Relaxed point defects in CdSnP2 (I-42d)

Each is one defect in a periodic cell, named by the atoms that it adds and removes. Nearby atoms may have rearranged, and its site needn't be the most stable one. Unless it was free, the lattice is the bulk crystal's, which may come from another functional.

In in place of one Cd atom (Cd11InP24Sn12, charge +1), relaxed in r2SCAN:
48
Lattice="2.9664 -8.8992 -5.7986 2.9664 8.8992 -5.7986 8.8992 -2.9664 5.7986" pbc="T T T"
Cd 5.957 -2.968 -8.689
Sn 8.899 -0.027 -8.688
Cd 5.903 2.98 -8.691
P 4.444 -4.491 -7.254
P 7.409 -1.435 -7.232
P 4.452 1.433 -7.247
Sn 5.938 -5.925 -5.828
Cd 8.887 -2.984 -5.788
Sn 5.924 0.001 -5.788
Sn 11.85 0.006 -5.781
Cd 2.973 2.965 -5.799
Sn 5.942 5.926 -5.775
P 4.483 -7.416 -4.352
P 13.309 -4.446 -4.355
P 10.416 -1.486 -4.353
P 7.369 1.486 -4.354
P 7.35 -4.462 -4.342
P 4.484 -1.483 -4.347
P 4.491 4.45 -4.347
Cd 8.9 -5.93 -2.905
Sn 5.922 -2.962 -2.904
Sn 11.858 -2.943 -2.898
Cd 2.971 0.016 -2.907
Cd 8.885 -0.002 -2.903
Sn 5.932 2.96 -2.908
Sn 11.832 2.967 -2.919
Cd 8.891 5.908 -2.909
P 10.389 -10.338 -1.452
P 7.418 -7.471 -1.462
P 4.434 -4.394 -1.457
P 10.387 -4.401 -1.466
P 7.41 -1.534 -1.454
P 10.386 1.522 -1.457
P 1.474 -1.524 -1.446
P 4.453 1.528 -1.45
P 7.408 4.399 -1.449
In 11.863 -11.864 0.001
Cd 5.924 -5.936 -0.012
Cd 11.865 -5.923 -0.006
Sn 8.9 -2.967 -0.02
Cd 5.947 0.006 -0.001
Sn 8.896 2.954 -0.03
P 10.33 -7.401 1.446
P 7.456 -4.444 1.428
P 10.34 -1.492 1.436
P 4.413 -1.476 1.452
P 7.474 1.49 1.454
Sn 8.929 0.002 2.875
